Relaxed structures: I4/mmm Ba2SnO4(001) on P63/mmc SrIn2P2(0001)

5 cells of Ba2SnO4(001) on 6 of SrIn2P2(0001), with [010] along [11-20]; the film is strained by +3.0% and −0.9% in the plane and −0.5% along its normal. The learned potential PET-MAD placed the film on the substrate, for up to three pairs of terminations. DFT then relaxed up to 6 Å on each side of the interface, with the rest of the substrate held and the rest of the film rigid, and the same atoms of each slab alone.

The interface (30 Ba, 36 In, 60 O, 36 P, 15 Sn and 18 Sr atoms), relaxed in r2SCAN+rVV10:
195
Lattice="4.1076 0 0 0 21.3436 0 0 0 57.6" pbc="T T F"
In 2.053 1.188 6.709
In 0 4.745 6.709
In 2.053 8.302 6.709
In 0 11.859 6.709
In 2.053 15.417 6.709
In 0 18.974 6.709
P 0 2.374 7.921
P 2.054 5.932 7.921
P 0 9.489 7.921
P 2.054 13.046 7.921
P 0 16.604 7.921
P 2.054 20.161 7.921
Sr 0 0.002 9.848
Sr 2.054 3.559 9.848
Sr 0 7.116 9.848
Sr 2.054 10.674 9.848
Sr 0 14.231 9.848
Sr 2.054 17.788 9.848
P 2.054 1.186 11.831
P 0 4.743 11.831
P 2.054 8.3 11.831
P 0 11.858 11.831
P 2.054 15.415 11.831
P 0 18.972 11.831
In 0 2.372 12.966
In 2.054 5.929 12.966
In 0 9.486 12.966
In 2.054 13.043 12.966
In 0 16.601 12.966
In 2.054 20.158 12.966
In 0 2.372 15.744
In 2.054 5.929 15.744
In 0 9.486 15.744
In 2.054 13.043 15.744
In 0 16.601 15.744
In 2.054 20.158 15.744
P 2.054 1.186 16.879
P 0 4.743 16.879
P 2.054 8.3 16.879
P 0 11.858 16.879
P 2.054 15.415 16.879
P 0 18.972 16.879
Sr 0 0 18.825
Sr 2.054 3.557 18.825
Sr 0 7.114 18.825
Sr 2.054 10.672 18.825
Sr 0 14.229 18.825
Sr 2.054 17.786 18.825
P 0 2.372 20.771
P 2.054 5.929 20.771
P 0 9.486 20.771
P 2.054 13.043 20.771
P 0 16.601 20.771
P 2.054 20.158 20.771
In 2.054 1.186 21.906
In 0 4.743 21.906
In 2.054 8.3 21.906
In 0 11.858 21.906
In 2.054 15.415 21.906
In 0 18.972 21.906
In 2.054 1.186 24.684
In 0 4.743 24.684
In 2.054 8.3 24.684
In 0 11.858 24.684
In 2.054 15.415 24.684
In 0 18.972 24.684
P 0 2.372 25.819
P 2.054 5.929 25.819
P 0 9.486 25.819
P 2.054 13.043 25.819
P 0 16.601 25.819
P 2.054 20.158 25.819
Sr 2.039 3.503 27.644
Sr 2.095 17.787 27.622
Sr 4.062 0.026 27.703
Sr 4.073 7.075 27.806
Sr 2.075 10.64 27.828
Sr 0.059 14.345 27.979
P 4.097 4.657 29.311
P 0.066 18.903 29.368
P 1.962 1.177 29.576
P 1.866 8.251 30.041
P 1.97 15.523 30.264
P 0.537 11.815 30.369
In 2.061 20.191 30.482
In 3.956 2.406 30.821
In 2.076 5.373 30.821
In 3.871 9.315 31.133
In 2.86 13.369 31.206
In 3.03 17.68 31.354
O 3.535 9.239 33.347
O 3.246 13.404 33.378
O 3.421 17.5 33.485
Ba 1.349 11.24 33.628
Ba 1.251 15.543 33.628
Ba 1.624 2.843 33.681
Ba 1.373 6.816 33.713
O 3.349 0.548 33.818
O 3.51 4.862 33.828
Ba 1.244 20.074 33.806
O 1.397 9.218 35.495
Sn 3.448 9.158 35.546
O 3.401 11.287 35.477
O 1.279 13.372 35.479
Sn 3.336 13.388 35.546
O 3.341 15.472 35.536
O 3.438 7.109 35.626
O 1.312 17.582 35.558
Sn 3.362 17.634 35.605
O 3.356 19.702 35.692
Sn 3.394 0.632 35.793
O 1.423 4.926 35.839
Sn 3.476 4.87 35.793
O 1.336 0.574 35.853
O 3.434 2.741 35.9
Ba 1.344 11.266 37.527
Ba 1.308 15.514 37.535
Ba 1.371 2.737 37.639
Ba 1.394 7.063 37.575
O 3.445 9.266 37.624
O 3.339 13.356 37.611
Ba 1.328 19.755 37.591
O 3.369 17.508 37.672
O 3.388 0.473 37.814
O 3.477 5.031 37.811
O 1.348 2.726 40.195
O 1.348 6.994 40.195
O 1.348 11.263 40.195
O 1.348 15.532 40.195
O 1.348 19.8 40.195
Ba 3.402 0.591 40.327
Ba 3.402 4.86 40.327
Ba 3.402 9.129 40.327
Ba 3.402 13.397 40.327
Ba 3.402 17.666 40.327
O 1.348 0.591 42.258
Sn 1.348 2.725 42.258
O 3.402 2.725 42.258
O 1.348 4.86 42.258
Sn 1.348 6.994 42.258
O 3.402 6.994 42.258
O 1.348 9.129 42.258
Sn 1.348 11.263 42.258
O 3.402 11.263 42.258
O 1.348 13.397 42.258
Sn 1.348 15.532 42.258
O 3.402 15.531 42.258
O 1.348 17.666 42.258
Sn 1.348 19.8 42.258
O 3.402 19.8 42.258
Ba 3.402 0.591 44.189
Ba 3.402 4.86 44.189
Ba 3.402 9.128 44.189
Ba 3.402 13.397 44.189
Ba 3.402 17.666 44.189
O 1.348 2.725 44.32
O 1.348 6.994 44.32
O 1.348 11.263 44.32
O 1.348 15.531 44.32
O 1.348 19.8 44.32
O 3.401 0.596 46.79
O 3.401 4.865 46.79
O 3.401 9.134 46.79
O 3.401 13.402 46.79
O 3.401 17.671 46.79
Ba 1.344 2.725 46.925
Ba 1.344 6.993 46.925
Ba 1.344 11.262 46.925
Ba 1.344 15.531 46.925
Ba 1.344 19.8 46.925
O 1.346 0.591 48.841
Sn 3.4 0.593 48.85
O 1.346 4.859 48.841
Sn 3.4 4.861 48.85
O 1.346 9.128 48.841
Sn 3.4 9.13 48.85
O 1.346 13.397 48.841
Sn 3.4 13.399 48.85
O 1.346 17.666 48.841
Sn 3.4 17.668 48.85
O 3.4 2.727 48.854
O 3.4 6.996 48.854
O 3.4 11.265 48.854
O 3.4 15.533 48.854
O 3.4 19.802 48.854
Ba 1.349 2.725 50.769
Ba 1.349 6.994 50.769
Ba 1.349 11.262 50.769
Ba 1.349 15.531 50.769
Ba 1.349 19.8 50.769
O 3.397 0.595 50.88
O 3.397 4.863 50.88
O 3.397 9.132 50.88
O 3.397 13.401 50.88
O 3.397 17.669 50.88

The strained slab of I4/mmm Ba2SnO4(001) alone (30 Ba, 60 O and 15 Sn atoms), relaxed in r2SCAN+rVV10:
105
Lattice="4.1076 0 0 0 21.3436 0 0 0 30.72" pbc="T T F"
O 3.408 0.541 6.729
O 3.408 4.81 6.729
O 3.408 9.079 6.73
O 3.409 13.347 6.73
O 3.408 17.616 6.73
Ba 1.355 2.678 6.857
Ba 1.356 6.947 6.857
Ba 1.354 11.216 6.857
Ba 1.355 15.485 6.857
Ba 1.355 19.753 6.857
O 1.355 0.542 8.77
Sn 3.408 0.542 8.759
O 3.408 2.676 8.758
O 1.355 4.811 8.77
Sn 3.408 4.811 8.759
O 3.408 6.945 8.757
O 1.355 9.079 8.77
Sn 3.409 9.08 8.759
O 3.409 11.214 8.758
O 1.355 13.348 8.771
Sn 3.408 13.349 8.759
O 3.409 15.483 8.758
O 1.355 17.617 8.77
Sn 3.409 17.617 8.759
O 3.409 19.751 8.758
Ba 1.354 2.676 10.693
Ba 1.354 6.945 10.693
Ba 1.355 11.214 10.694
Ba 1.354 15.482 10.694
Ba 1.354 19.751 10.693
O 3.409 0.542 10.819
O 3.409 4.811 10.819
O 3.409 9.08 10.819
O 3.409 13.349 10.819
O 3.409 17.617 10.819
O 1.356 2.676 13.297
O 1.356 6.944 13.297
O 1.356 11.213 13.297
O 1.356 15.482 13.297
O 1.356 19.751 13.297
Ba 3.41 0.541 13.429
Ba 3.41 4.81 13.429
Ba 3.41 9.079 13.429
Ba 3.41 13.347 13.429
Ba 3.41 17.616 13.429
O 1.356 0.541 15.36
Sn 1.356 2.676 15.36
O 3.41 2.676 15.36
O 1.356 4.81 15.36
Sn 1.356 6.944 15.36
O 3.41 6.944 15.36
O 1.356 9.079 15.36
Sn 1.356 11.213 15.36
O 3.41 11.213 15.36
O 1.356 13.347 15.36
Sn 1.356 15.482 15.36
O 3.41 15.482 15.36
O 1.356 17.616 15.36
Sn 1.356 19.75 15.36
O 3.41 19.75 15.36
Ba 3.41 0.541 17.291
Ba 3.41 4.81 17.291
Ba 3.41 9.079 17.291
Ba 3.41 13.347 17.291
Ba 3.41 17.616 17.291
O 1.356 2.675 17.423
O 1.356 6.944 17.423
O 1.356 11.213 17.423
O 1.356 15.482 17.423
O 1.356 19.75 17.423
O 3.409 0.546 19.892
O 3.409 4.815 19.892
O 3.409 9.084 19.892
O 3.409 13.353 19.892
O 3.409 17.621 19.892
Ba 1.352 2.675 20.027
Ba 1.352 6.944 20.027
Ba 1.352 11.212 20.027
Ba 1.352 15.481 20.027
Ba 1.352 19.75 20.027
O 1.354 0.541 21.944
O 1.354 4.81 21.944
O 1.354 9.078 21.944
O 1.354 13.347 21.944
O 1.354 17.616 21.944
Sn 3.408 0.543 21.952
O 3.408 2.677 21.956
Sn 3.408 4.811 21.952
O 3.408 6.946 21.956
Sn 3.408 9.08 21.952
O 3.408 11.215 21.956
Sn 3.408 13.349 21.952
O 3.408 15.483 21.956
Sn 3.408 17.618 21.952
O 3.408 19.752 21.956
Ba 1.357 2.675 23.871
Ba 1.357 6.944 23.871
Ba 1.357 11.213 23.871
Ba 1.357 15.481 23.871
Ba 1.357 19.75 23.871
O 3.405 0.545 23.982
O 3.405 4.814 23.982
O 3.405 9.082 23.982
O 3.405 13.351 23.982
O 3.405 17.62 23.982
